Relaxed point defects in Bi2Sn2O7 (Cc)

Each is one defect in a periodic cell, named by the atoms that it adds and removes. Nearby atoms may have rearranged, and its site needn't be the most stable one. Unless it was free, the lattice is the bulk crystal's, which may come from another functional.

O in place of one Sn atom (Bi24O85Sn23, charge -5, atomic moments summing to 0.9 μB), loosely relaxed in r2SCAN:
132
Lattice="6.6002 11.3448 -0.0012 6.6002 -11.3448 -0.0012 -4.5139 0 -12.3813" pbc="T T T"
Sn -1.195 -5.662 -12.368
Bi 2.409 -3.855 -12.372
Sn 5.345 -1.865 -12.368
Bi -4.163 0.122 -12.316
O 3.39 -9.128 -12.11
O 3.396 -6 -12.137
O 3.341 -1.587 -11.967
O 3.396 6.005 -11.962
O -0.656 3.777 -11.898
O 3.398 9.105 -11.897
O -0.618 -3.776 -11.768
O 5.99 -0.006 -11.798
O 3.436 1.452 -11.798
O 1.696 -7.458 -10.406
O 5.684 -5.377 -10.411
O -0.811 -1.577 -10.392
O 1.662 0.103 -10.378
O -0.926 1.588 -10.366
O 5.709 2.179 -10.358
O 1.656 7.697 -10.378
O 5.649 -2.207 -10.343
O 5.606 5.309 -10.326
O 2.088 3.708 -10.119
O 2.042 -3.868 -9.921
O 8.699 -0.079 -9.943
Bi 6.376 0.066 -9.572
Bi -0.214 3.891 -9.63
Bi -0.212 -3.6 -9.53
Bi 2.951 1.694 -9.451
Sn 6.49 -3.815 -9.32
Sn -0.098 0.014 -9.284
Sn 6.524 3.752 -9.32
Bi 2.893 9.269 -9.175
Bi 2.925 -5.804 -9.111
Bi 3.24 -9.615 -9.037
Bi 3.245 -2.076 -9.049
Bi 3.331 5.429 -9.037
O 4.359 -7.631 -8.572
O 4.3 -0.049 -8.595
O 4.28 7.445 -8.479
O 4.709 -3.691 -8.284
O 0.831 -1.546 -8.262
O -1.878 0.086 -8.272
O 7.515 2.252 -8.28
O 0.789 5.989 -8.281
O 0.919 -6.162 -8.202
O 7.471 -2.339 -8.222
O 0.934 1.474 -8.215
O 4.764 3.846 -8.215
O 2.867 5.044 -6.865
O 2.954 -5.276 -6.827
O 2.965 -2.357 -6.826
O 9.559 -1.493 -6.773
O 9.592 1.462 -6.813
O 0.301 -3.805 -6.604
O 6.901 -0.024 -6.635
O 3.054 2.181 -6.455
O 0.322 3.741 -6.484
Bi 4.705 -7.583 -6.209
Sn 7.589 -5.652 -6.235
Sn 4.319 -3.803 -6.203
Sn 1.04 -1.913 -6.212
Sn 7.611 -1.905 -6.178
Bi 4.611 0.14 -6.227
Sn 1.055 1.832 -6.169
Sn 7.655 1.862 -6.25
Sn 7.649 5.664 -6.174
Sn 4.326 11.306 -6.207
O 5.543 -5.422 -6.06
Sn 4.338 3.747 -6.145
Bi 4.638 7.62 -6.144
O 5.652 2.147 -6.001
O -0.967 -1.577 -5.94
O -0.996 1.548 -5.904
O 5.657 5.331 -5.888
O 8.272 -3.777 -5.776
O 5.623 -2.267 -5.809
O 1.724 -0.063 -5.736
O 8.212 3.75 -5.652
O 3.529 6.038 -4.652
O 7.47 -5.757 -4.167
O 3.93 -3.85 -4.227
O 1.294 -2.273 -4.218
O 7.774 -1.485 -4.169
O 10.529 -0.079 -4.234
O 8.002 1.569 -4.236
O 7.986 5.958 -4.181
O 1.061 1.93 -4.107
O 4.371 3.611 -4.099
O 4.545 -7.563 -3.978
O 4.575 0.019 -3.962
O 4.601 7.812 -3.842
Bi 8.737 -4.161 -3.4
Bi 2.135 0.127 -3.354
Bi 8.672 3.705 -3.385
Bi 5.132 5.51 -3.226
Sn 2.193 -3.78 -3.11
Sn 8.822 -0.008 -3.128
Bi 5.712 -9.301 -3.001
Bi 5.634 -1.8 -2.968
Bi 5.51 -5.747 -2.938
Bi 5.268 1.919 -2.898
Bi 5.477 9.437 -2.754
O 6.726 3.802 -2.326
O 6.681 -3.8 -2.178
O 0.239 0.066 -2.153
O 6.66 -7.548 -2.101
O 3.242 1.855 -2.078
O 3.243 5.571 -2.07
O 3.046 -5.284 -1.969
O 3.141 -2.271 -2.042
O 9.83 -1.405 -1.979
O 7.025 -0.133 -2.047
O 9.522 1.569 -2.001
O 7.024 7.753 -2.013
O 5.237 -1.454 -0.576
O 5.349 1.552 -0.463
O 5.2 8.984 -0.534
O 5.273 -9.143 -0.439
O 5.277 -5.978 -0.447
O 5.386 5.954 -0.351
O 9.155 -3.759 -0.266
O 9.176 3.784 -0.303
O 2.556 -0.031 -0.175
Sn 6.572 -7.556 -0.051
Bi 6.863 4.034 -0.065
Sn 3.339 5.694 -0.074
Sn 3.294 -1.929 -0.049
Sn 6.612 -0.013 -0.025
Sn 3.349 1.855 -0.035
Sn 9.888 1.881 -0.033
Sn 6.628 7.575 -0.008

Bi in place of one O atom (Bi25O83Sn24, charge +1), loosely relaxed in r2SCAN:
132
Lattice="6.6002 11.3448 -0.0012 6.6002 -11.3448 -0.0012 -4.5139 0 -12.3813" pbc="T T T"
Bi 2.43 -3.79 -12.364
Sn 2.064 0.006 -12.372
Sn 5.381 5.673 -12.362
Sn -1.179 1.98 -12.323
Bi 2.446 3.686 -12.346
Sn 2.098 7.505 -12.329
Bi 1.972 10.902 -12.31
O 3.358 9.131 -12.066
O 3.369 -5.906 -12.018
O 3.359 -1.552 -11.956
O 3.402 1.548 -12.04
O -0.696 -3.755 -11.887
O 6.109 0.008 -11.904
O 3.356 5.94 -11.912
O 3.462 -8.941 -11.813
O -0.547 3.857 -11.784
O -0.877 -1.548 -10.495
O 1.645 -7.418 -10.391
O 5.725 -5.295 -10.42
O 5.515 -2.254 -10.355
O 1.635 0.157 -10.39
O 5.733 2.184 -10.407
O -1.049 1.529 -10.328
O 5.54 5.293 -10.337
O 1.713 7.666 -10.336
O 8.77 -0.08 -10.096
O 2.231 -3.799 -9.957
O 2.204 3.717 -9.957
Bi -0.183 -3.497 -9.592
Bi -0.118 4.136 -9.494
Bi 3.461 -9.549 -9.406
Bi 6.482 0.306 -9.418
Sn 6.521 -3.739 -9.334
Sn -0.114 -0.015 -9.338
Sn 6.498 3.768 -9.325
Bi 3.437 5.5 -9.225
Bi 2.907 -5.788 -9.094
Bi 3.45 -2.09 -9.118
Bi 2.889 1.744 -9.105
Bi 2.965 9.363 -9.042
O 4.437 -7.606 -8.505
O 4.432 7.559 -8.514
O 4.486 0.034 -8.393
O 0.628 -1.644 -8.336
O -1.909 0.027 -8.322
O 7.305 2.165 -8.284
O 4.714 3.842 -8.274
O 0.72 6.009 -8.28
O 0.891 -6.177 -8.199
O 4.751 -3.687 -8.239
O 7.486 -2.312 -8.203
O 0.884 1.396 -8.191
O 2.936 -5.291 -6.787
O 2.896 -2.391 -6.811
O 9.524 -1.449 -6.781
O 9.622 1.56 -6.784
O 2.973 2.227 -6.764
O 2.995 5.301 -6.78
O 0.182 -3.872 -6.698
O 6.931 -0.01 -6.611
O 0.329 3.759 -6.62
Sn 0.909 -1.993 -6.361
Sn 4.294 -11.318 -6.293
Sn 7.612 -5.651 -6.272
Sn 7.691 1.888 -6.262
Bi 4.701 -7.642 -6.249
Sn 4.307 -3.817 -6.201
Sn 7.602 -1.93 -6.17
Bi 4.767 0.138 -6.215
Sn 1.023 1.826 -6.163
Sn 4.288 3.745 -6.239
Sn 7.597 5.646 -6.202
Bi 4.561 7.336 -6.232
O -1.002 1.579 -5.877
O 5.652 2.216 -5.885
O 5.571 5.319 -5.854
O 5.614 -5.371 -5.841
O 5.593 -2.222 -5.782
O -1.035 -1.556 -5.752
O 1.531 -0.124 -5.766
O 8.258 -3.786 -5.674
O 8.191 3.767 -5.667
O 1.137 -2.566 -4.335
O 10.554 -0.076 -4.26
O 7.967 -5.93 -4.238
O 3.834 -4.011 -4.217
O 7.854 -1.481 -4.159
O 8.008 1.568 -4.213
O 1.196 2.328 -4.19
O 3.868 3.652 -4.247
O 7.77 5.873 -4.148
Bi 2.806 -1.054 -4.031
O 4.539 7.624 -3.864
O 4.456 -7.491 -3.786
O 4.781 0.189 -3.678
Bi 8.637 3.668 -3.428
Bi 5.331 9.675 -3.367
Bi 8.756 -3.999 -3.322
Sn 2.131 3.868 -3.154
Sn 2.098 -3.967 -3.11
Sn 8.851 0.025 -3.119
Bi 5.219 -5.524 -2.933
Bi 5.877 -1.664 -2.92
Bi 5.21 2.167 -2.91
Bi 5.354 -9.204 -2.807
Bi 5.573 5.858 -2.831
O 6.778 -3.775 -2.259
Bi 1.413 0.73 -2.341
O 6.777 3.903 -2.205
O 6.963 -7.535 -2.065
O 2.987 -2.383 -2.112
O 9.764 1.584 -2.083
O 3.003 5.458 -2.112
O 3.119 -5.375 -2.025
O 9.881 -1.415 -2.048
O 7.143 -0.112 -1.988
O 6.988 7.385 -1.995
O 3.288 2.655 -1.903
O 5.236 -8.954 -0.579
O 5.257 -1.466 -0.63
O 5.278 1.541 -0.554
O 5.207 6.125 -0.583
O 5.251 -6.003 -0.549
O 9.165 -3.742 -0.422
O 2.608 0.066 -0.422
O 9.176 3.768 -0.321
O 5.286 9.076 -0.336
Sn 9.879 -5.66 -0.054
Sn 3.285 -1.867 -0.137
Sn 6.622 -7.497 -0.006
Sn 9.868 -1.856 -0.02
Sn 9.909 1.877 -0.032

Bi in place of one O atom (Bi25O83Sn24, charge +3), loosely relaxed in r2SCAN:
132
Lattice="6.6002 11.3448 -0.0012 6.6002 -11.3448 -0.0012 -4.5139 0 -12.3813" pbc="T T T"
Sn 2.084 -7.524 -12.374
Sn 2.056 0.029 -12.36
Bi 2.423 3.838 -12.358
Sn 5.366 5.689 -12.354
Sn 2.049 7.581 -12.362
Bi 2.45 -3.793 -12.341
Sn 5.355 -1.845 -12.346
Bi -4.238 -0.118 -12.269
Sn -1.251 1.928 -12.297
O 3.36 -5.943 -12.059
O 3.361 9.171 -12.092
O 3.323 -9.141 -11.957
O 3.337 1.604 -11.998
O 3.335 6.001 -11.981
O -0.651 -3.763 -11.89
O 3.342 -1.553 -11.921
O -0.653 3.809 -11.861
O 5.991 0.037 -11.842
O -0.878 -1.545 -10.501
O 1.645 -7.383 -10.398
O 5.729 -5.327 -10.436
O 1.626 0.183 -10.387
O 5.712 2.224 -10.404
O 1.661 7.727 -10.374
O 5.507 -2.252 -10.322
O -1.092 1.52 -10.313
O 5.524 5.304 -10.339
O 8.891 -0.022 -10.13
O 2.248 -3.782 -9.952
O 2.218 3.796 -9.991
Bi -0.169 -3.478 -9.574
Bi 6.474 0.313 -9.537
Bi -0.137 4.12 -9.508
Sn 6.504 -3.765 -9.331
Sn -0.125 -0.01 -9.336
Sn 6.505 3.786 -9.323
Bi 3.452 -9.584 -9.155
Bi 2.879 1.765 -9.202
Bi 3.45 5.501 -9.151
Bi 2.905 -5.786 -9.066
Bi 3.455 -2.071 -9.132
Bi 2.928 9.335 -9.042
O 4.521 0.119 -8.506
O 4.482 -7.576 -8.416
O 0.678 -1.632 -8.357
O 4.439 7.639 -8.44
O 4.718 -3.716 -8.263
O -1.902 0.043 -8.276
O 7.37 2.191 -8.305
O 0.675 5.97 -8.28
O 0.878 -6.15 -8.194
O 7.472 -2.351 -8.187
O 0.897 1.399 -8.201
O 4.731 3.891 -8.244
O 2.917 -5.288 -6.781
O 9.501 -1.47 -6.757
O 9.645 1.518 -6.785
O 2.949 5.282 -6.8
O 0.199 -3.858 -6.682
O 2.909 -2.366 -6.717
O 3.022 2.217 -6.73
O 6.929 0.023 -6.6
O 0.352 3.719 -6.551
Sn 0.885 -1.961 -6.362
Sn 7.599 -5.67 -6.272
Bi 4.765 0.355 -6.297
Sn 7.711 1.914 -6.281
Bi 4.745 -7.655 -6.181
Sn 4.331 -3.877 -6.235
Sn 7.557 -1.917 -6.167
Sn 1.056 1.785 -6.182
Sn 4.277 3.816 -6.206
Sn 7.572 5.642 -6.187
Bi 4.613 7.546 -6.199
Sn 4.314 11.315 -6.224
O -1.069 -1.649 -5.888
O 5.684 2.307 -5.929
O 5.592 -5.435 -5.84
O 5.584 -2.285 -5.764
O -0.963 1.519 -5.841
O 5.555 5.365 -5.768
O 1.571 -0.142 -5.7
O 8.23 3.778 -5.664
O 8.192 -3.796 -5.642
Bi 3.179 -1.416 -4.374
O 1.241 -2.462 -4.323
O 7.925 -5.964 -4.232
O 3.782 -3.872 -4.243
O 10.57 -0.142 -4.206
O 7.994 1.592 -4.226
O 1.256 2.248 -4.163
O 3.862 3.623 -4.204
O 7.871 -1.5 -4.137
O 7.755 5.898 -4.133
O 4.981 0.205 -3.851
O 4.522 -7.537 -3.682
O 4.551 7.783 -3.71
Bi 8.699 -4.015 -3.375
Bi 8.645 3.655 -3.411
Sn 2.112 3.856 -3.16
Sn 2.057 -3.948 -3.08
Sn 8.845 0.06 -3.146
Bi 5.214 -5.559 -2.863
Bi 5.948 -1.642 -2.891
Bi 5.199 2.093 -2.876
Bi 5.571 5.837 -2.879
Bi 5.2 9.607 -2.901
Bi 5.43 -9.254 -2.761
Bi 1.723 0.54 -2.719
O 6.806 -3.764 -2.261
O 6.745 3.886 -2.267
O 6.95 -7.607 -2.067
O 2.941 -2.319 -2.143
O 9.734 1.59 -2.079
O 3.028 5.357 -2.102
O 3.118 -5.335 -2.024
O 9.796 -1.415 -2.01
O 7.157 -0.064 -1.971
O 2.966 2.265 -2.013
O 6.925 7.44 -2.03
O 5.196 -8.967 -0.561
O 5.229 -6.037 -0.592
O 5.258 -1.45 -0.622
O 5.17 1.488 -0.589
O 5.225 6.083 -0.584
O 5.234 9.097 -0.533
O 9.168 -3.743 -0.385
O 2.545 0.028 -0.444
O 9.138 3.799 -0.345
Sn 3.301 -1.908 -0.152
Sn 9.876 -5.664 -0.071
Sn 9.847 1.897 -0.032

Bi in place of one O atom (Bi25O83Sn24, charge +5), loosely relaxed in r2SCAN:
132
Lattice="6.6002 11.3448 -0.0012 6.6002 -11.3448 -0.0012 -4.5139 0 -12.3813" pbc="T T T"
Bi 2.417 -3.796 -12.35
Bi 2.404 3.769 -12.376
Sn 5.386 5.671 -12.357
Sn 2.115 7.526 -12.352
Sn 2.119 -7.483 -12.345
Sn 5.301 -1.85 -12.312
Bi -4.11 -0.017 -12.331
O 3.375 9.177 -12.082
O 3.348 -9.177 -12.033
O 3.394 -5.942 -11.979
O 3.324 1.586 -12.007
O 3.366 5.972 -11.969
O 3.315 -1.569 -11.936
O -0.627 3.813 -11.871
O -0.605 -3.802 -11.789
O 5.984 0.023 -11.837
O 5.791 -5.322 -10.463
O 1.708 -7.422 -10.357
O -0.878 -1.575 -10.418
O 1.627 0.163 -10.443
O -1.097 1.491 -10.398
O 5.684 2.208 -10.377
O 1.713 7.703 -10.372
O 5.537 -2.268 -10.325
O 8.926 -0.011 -10.27
O 5.551 5.262 -10.346
O 2.205 -3.806 -9.969
O 2.263 3.73 -10.019
Bi -0.105 -3.497 -9.487
Bi 6.489 0.307 -9.503
Bi -0.087 4.114 -9.514
Sn -0.093 0.009 -9.353
Sn 6.533 -3.778 -9.331
Bi 2.942 1.728 -9.285
Sn 6.536 3.781 -9.31
Bi 3.489 -9.548 -9.228
Bi 3.49 -2.076 -9.178
Bi 3.497 5.464 -9.176
Bi 2.937 -5.778 -9.14
Bi 2.952 9.256 -9.141
O 4.49 -7.552 -8.424
O 4.558 -0.011 -8.443
O 4.419 7.577 -8.399
O 4.758 -3.721 -8.258
O 0.737 -1.598 -8.336
O -1.901 0.091 -8.34
O 0.903 1.508 -8.327
O 7.31 2.179 -8.288
O 0.767 5.974 -8.308
O 0.931 -6.119 -8.192
O 7.522 -2.357 -8.211
O 4.797 3.909 -8.225
O 9.561 1.52 -6.88
O 3.046 2.305 -6.872
O 3.05 -2.298 -6.832
O 9.576 -1.574 -6.809
O 3.037 -5.353 -6.717
O 0.285 3.821 -6.706
O 3.066 5.337 -6.745
O 0.293 -3.807 -6.604
O 6.923 -0.032 -6.589
Sn 1.124 -1.955 -6.364
Sn 10.77 -0.017 -6.372
Sn 1.129 2.012 -6.364
Sn 7.635 1.885 -6.275
Sn 1.075 5.694 -6.293
Bi 4.658 -7.362 -6.232
Sn 4.355 -3.782 -6.21
Sn 7.64 -1.937 -6.182
Bi 4.711 0.001 -6.247
Sn 4.358 3.752 -6.212
Sn 7.649 5.654 -6.177
Bi 4.627 7.398 -6.202
O 5.644 -5.365 -5.876
O -0.908 1.431 -5.895
O 5.632 -2.214 -5.774
O -0.872 -1.408 -5.842
O 1.54 0.024 -5.816
O 5.635 2.169 -5.806
O 5.612 5.367 -5.8
O 8.242 -3.811 -5.635
O 8.201 3.761 -5.642
Bi -0.15 0.082 -4.411
O 7.97 -6.059 -4.267
O 1.43 -2.14 -4.273
O 10.58 -0.047 -4.321
O 1.173 2.254 -4.307
O 3.884 -3.933 -4.224
O 7.891 -1.499 -4.172
O 8.025 1.561 -4.233
O 3.932 3.633 -4.201
O 7.789 6.011 -4.14
O 4.386 -0.042 -3.673
O 4.425 -7.5 -3.637
O 4.455 7.62 -3.64
Bi 8.619 3.569 -3.402
Bi 8.685 -4.155 -3.323
Sn 2.119 -3.772 -3.189
Sn 8.88 0.014 -3.163
Sn 2.126 3.706 -3.185
Bi 5.891 -1.745 -2.975
Bi 5.212 2.041 -2.985
Bi 5.131 -5.438 -2.894
Bi 2.505 -0.329 -2.872
Bi 5.606 5.747 -2.905
Bi 5.375 -9.05 -2.611
Bi 5.199 9.264 -2.6
O 6.723 -3.769 -2.267
O 6.642 3.746 -2.308
O 3.024 -2.255 -2.057
O 7.113 -0.099 -2.056
O 9.733 1.582 -2.066
O 3.109 2.234 -2.078
O 3.007 5.297 -2.114
O 6.936 7.557 -2.072
O 7.002 -7.635 -2.014
O 3.123 -5.137 -1.977
O 9.792 -1.437 -1.98
O 5.247 -6.029 -0.576
O 5.26 -1.497 -0.639
O 5.234 1.51 -0.643
O 5.275 6.056 -0.635
O 5.173 -8.9 -0.465
O 2.637 -0.018 -0.492
O 5.166 8.943 -0.458
O 9.151 -3.76 -0.421
O 9.131 3.788 -0.402
Sn 3.305 5.679 -0.091
Sn 3.354 -1.965 -0.023
Sn 6.557 0.006 -0.049
Sn 3.32 1.948 -0.012
Sn 9.825 1.881 -0.003

Bi in place of one O atom (Bi25O83Sn24, charge -1), relaxed in r2SCAN:
132
Lattice="6.6002 11.3448 -0.0012 6.6002 -11.3448 -0.0012 -4.5139 0 -12.3813" pbc="T T T"
Sn 2.096 0.013 -12.359
Sn 5.327 1.917 -12.371
Sn 2.169 -7.502 -12.277
Sn 2.157 7.543 -12.291
Sn 5.299 -1.805 -12.232
O 3.478 -5.936 -11.996
O 3.354 1.604 -11.987
O 3.462 6.008 -11.956
O 3.419 9.174 -11.989
O -0.601 -3.735 -11.87
O -0.588 3.802 -11.853
O 3.417 -9.092 -11.834
O 3.328 -1.531 -11.826
O 5.965 0.068 -11.763
O -0.799 -1.532 -10.474
O 5.779 -5.33 -10.425
O 1.649 0.207 -10.376
O -1.041 1.495 -10.374
O 5.706 2.274 -10.365
O 1.765 -7.438 -10.284
O 5.538 -2.249 -10.252
O 5.622 5.333 -10.344
O 1.74 7.654 -10.295
O 2.229 -3.851 -10.166
O 8.712 -0.009 -10.142
O 2.24 3.83 -10.143
Bi -0.134 -3.51 -9.636
Bi -0.115 4.077 -9.569
Bi 6.46 0.33 -9.496
Bi 3.438 -9.567 -9.432
Sn 6.528 -3.786 -9.295
Sn -0.089 0.002 -9.295
Sn 6.558 3.819 -9.297
Bi 3.415 -2.046 -9.181
Bi 2.907 1.751 -9.214
Bi 3.463 5.529 -9.154
Bi 2.899 9.37 -9.187
Bi 2.986 -5.741 -9.069
O 4.417 7.635 -8.782
O 4.427 -7.558 -8.732
O 4.341 0.026 -8.606
O 4.742 -3.776 -8.261
O 0.811 -1.584 -8.334
O -1.916 0.051 -8.341
O 7.317 2.213 -8.261
O 0.92 -6.095 -8.17
O 7.491 -2.361 -8.176
O 0.91 1.44 -8.192
O 4.802 3.952 -8.236
O 0.702 5.964 -8.249
O 3.028 -2.327 -6.853
O 9.572 -1.562 -6.795
O 9.612 1.589 -6.787
O 3.017 2.27 -6.767
O 2.988 5.249 -6.808
O 2.991 -5.274 -6.744
O 0.31 -3.787 -6.565
O 6.937 -0.021 -6.598
O 0.309 3.744 -6.587
Bi 4.651 7.812 -6.359
Bi 4.621 -7.813 -6.331
Sn 1.098 -1.887 -6.317
Sn 10.865 0.006 -6.314
Sn 7.646 1.888 -6.255
Sn 1.033 5.627 -6.262
Sn 1.051 -5.653 -6.168
Sn 4.349 -3.788 -6.229
Sn 7.619 -1.919 -6.161
Bi 4.678 0.076 -6.209
Sn 1.082 1.865 -6.154
Sn 4.33 3.754 -6.247
O -0.964 -1.55 -6.058
O -0.982 1.544 -5.941
O 5.618 2.181 -5.89
O 5.617 -2.224 -5.781
O 5.677 -5.293 -5.692
O 1.741 -0.036 -5.734
O 8.184 3.776 -5.657
O 5.677 5.245 -5.686
O 8.208 -3.819 -5.648
O 10.302 -0.121 -4.405
O 1.581 -2.312 -4.342
O 4.342 7.41 -4.262
O 4.17 -7.418 -4.208
O 8.002 -6.04 -4.218
O 3.917 -3.943 -4.211
O 7.921 1.598 -4.191
O 1.334 2.281 -4.19
O 4.003 3.814 -4.195
O 7.806 -1.549 -4.115
O 7.857 5.976 -4.126
O 4.817 0.008 -3.972
Bi 8.635 3.668 -3.455
Bi 8.656 -4.061 -3.447
Bi 2.332 -0.391 -3.375
Bi -0.507 -0.196 -3.35
Bi 5.368 5.484 -3.387
Bi 5.184 -5.492 -3.309
Sn 2.148 -3.826 -3.081
Sn 8.811 0.034 -3.118
Sn 2.207 3.734 -3.103
Bi 5.772 -1.744 -2.979
Bi 5.369 1.89 -2.806
Bi 5.338 -8.878 -2.583
O 6.655 -3.911 -2.469
O 6.565 3.805 -2.392
Bi 4.949 8.716 -2.406
O 3.062 -2.247 -2.091
O 3.14 5.343 -2.11
O 3.217 -5.238 -2.018
O 7.034 -0.009 -2.039
O 9.713 1.597 -2.04
O 3.248 2.335 -2.019
O 7.191 -7.671 -1.87
O 9.647 -1.378 -1.859
O 7.048 7.656 -1.949
O 5.287 -1.445 -0.62
O 5.246 1.468 -0.558
O 2.575 0.025 -0.452
O 5.239 -8.953 -0.365
O 5.384 -5.978 -0.388
O 9.229 -3.736 -0.361
O 9.196 3.83 -0.38
O 5.37 6.052 -0.43
O 5.276 9.133 -0.171
Sn 3.351 -1.853 -0.101
Bi 0.284 -0.198 -0.11
Sn 3.399 5.705 -0.085
Sn 3.406 -5.656 -0.003
Bi 6.934 -3.966 -0.036
Sn 3.301 1.916 -0.008
Bi 6.932 3.969 -0.024

Bi in place of one O atom (Bi25O83Sn24, charge -3), loosely relaxed in r2SCAN:
132
Lattice="6.6002 11.3448 -0.0012 6.6002 -11.3448 -0.0012 -4.5139 0 -12.3813" pbc="T T T"
Sn 2.128 0.013 -12.361
Sn 2.19 -7.52 -12.255
Sn 5.337 -1.841 -12.292
Sn 2.172 7.534 -12.293
O 3.505 -5.963 -11.958
O 3.383 1.594 -11.973
O 3.422 9.155 -12.006
O -0.602 -3.729 -11.869
O 3.365 -1.531 -11.859
O 3.483 5.997 -11.919
O 3.446 -9.09 -11.838
O 5.982 0.04 -11.783
O -0.565 3.785 -11.847
O -0.79 -1.531 -10.483
O 5.796 -5.341 -10.42
O 1.677 0.175 -10.377
O -1.012 1.493 -10.377
O 5.7 2.259 -10.363
O 1.779 -7.483 -10.257
O 5.55 -2.26 -10.284
O 5.63 5.326 -10.336
O 1.734 7.656 -10.302
O 2.221 -3.829 -10.124
O 2.251 3.802 -10.125
O 8.664 0.012 -9.915
Bi -0.132 -3.505 -9.643
Bi -0.107 4.064 -9.577
Bi 6.453 0.31 -9.486
Bi 3.433 -9.582 -9.424
Sn 6.531 -3.787 -9.3
Sn -0.074 -0.001 -9.307
Sn 6.558 3.804 -9.294
Bi 3.42 -2.043 -9.193
Bi 2.943 1.756 -9.202
Bi 3.472 5.528 -9.175
Bi 2.89 9.392 -9.181
Bi 2.981 -5.743 -9.073
O 4.427 -7.534 -8.803
O 4.419 7.608 -8.798
O 4.328 0.005 -8.52
O 4.732 -3.771 -8.286
O 0.801 -1.579 -8.325
O -1.897 0.044 -8.346
O 0.719 5.967 -8.256
O 0.918 -6.11 -8.17
O 7.48 -2.355 -8.18
O 0.925 1.449 -8.219
O 7.288 2.2 -8.244
O 4.796 3.936 -8.246
O 3.01 -2.335 -6.853
O 2.987 -5.287 -6.765
O 9.564 -1.559 -6.827
O 9.61 1.583 -6.809
O 3.019 2.3 -6.813
O 2.998 5.27 -6.812
O 0.326 -3.794 -6.587
O 6.924 -0.02 -6.577
O 0.333 3.744 -6.571
Bi 4.636 -7.825 -6.399
Bi 4.666 7.746 -6.393
Sn 4.347 -3.8 -6.25
Sn 1.073 -1.9 -6.307
Sn 10.883 -0.009 -6.319
Sn 1.04 5.636 -6.259
Sn 1.046 -5.658 -6.164
Sn 7.616 -1.913 -6.16
Bi 4.677 0.031 -6.174
Sn 1.091 1.877 -6.187
Sn 7.639 1.883 -6.243
Sn 4.345 3.773 -6.245
O -0.975 -1.57 -6.03
O -0.962 1.532 -5.972
O 5.597 -2.205 -5.853
O 5.608 2.182 -5.869
O 5.67 -5.307 -5.77
O 1.697 -0.032 -5.763
O 8.177 -3.811 -5.654
O 8.142 3.77 -5.656
O 5.655 5.31 -5.742
O 4.104 -7.386 -4.376
O 10.248 -0.113 -4.45
O 4.181 7.348 -4.35
O 1.515 -2.276 -4.326
O 8.011 -6.038 -4.216
O 3.927 -3.903 -4.236
O 7.899 1.594 -4.181
O 1.53 2.224 -4.241
O 4.024 3.841 -4.194
O 7.804 -1.6 -4.115
O 7.927 5.992 -4.145
O 4.791 -0.001 -3.92
Bi 2.124 -0.208 -3.464
Bi 8.629 3.701 -3.455
Bi 8.633 -3.964 -3.449
Bi 5.18 -5.494 -3.282
Bi 5.297 5.513 -3.286
Sn 2.18 -3.774 -3.101
Bi -0.732 -0.019 -3.086
Sn 8.797 0.001 -3.116
Sn 2.226 3.74 -3.111
Bi 5.626 -1.763 -2.885
Bi 5.389 1.86 -2.822
Bi 5.217 -8.531 -2.554
Bi 5.047 8.595 -2.517
O 6.598 -3.924 -2.369
O 6.563 3.843 -2.36
O 3.148 -2.23 -2.116
O 3.219 5.287 -2.086
O 3.258 -5.19 -2.008
O 7.022 -0.024 -2.038
O 9.668 1.586 -2.036
O 3.261 2.328 -2.025
O 7.228 -7.575 -1.864
O 9.659 -1.482 -1.932
O 7.125 7.569 -1.925
O 5.288 -1.439 -0.606
O 5.276 1.47 -0.561
O 2.6 0.031 -0.449
O 9.217 3.828 -0.356
O 5.418 5.984 -0.373
O 5.288 -8.992 -0.307
O 5.427 -5.944 -0.265
O 9.225 -3.775 -0.329
Bi 0.238 -0.154 -0.159
O 5.287 9.087 -0.24
Sn 3.325 -1.848 -0.113
Sn 3.422 5.694 -0.069
Sn 3.421 -5.658 0
Bi 6.933 -4.001 -0.023
Sn 3.322 1.898 -0.014
Sn 9.874 1.901 -0.002
Bi 6.945 3.959 -0.018
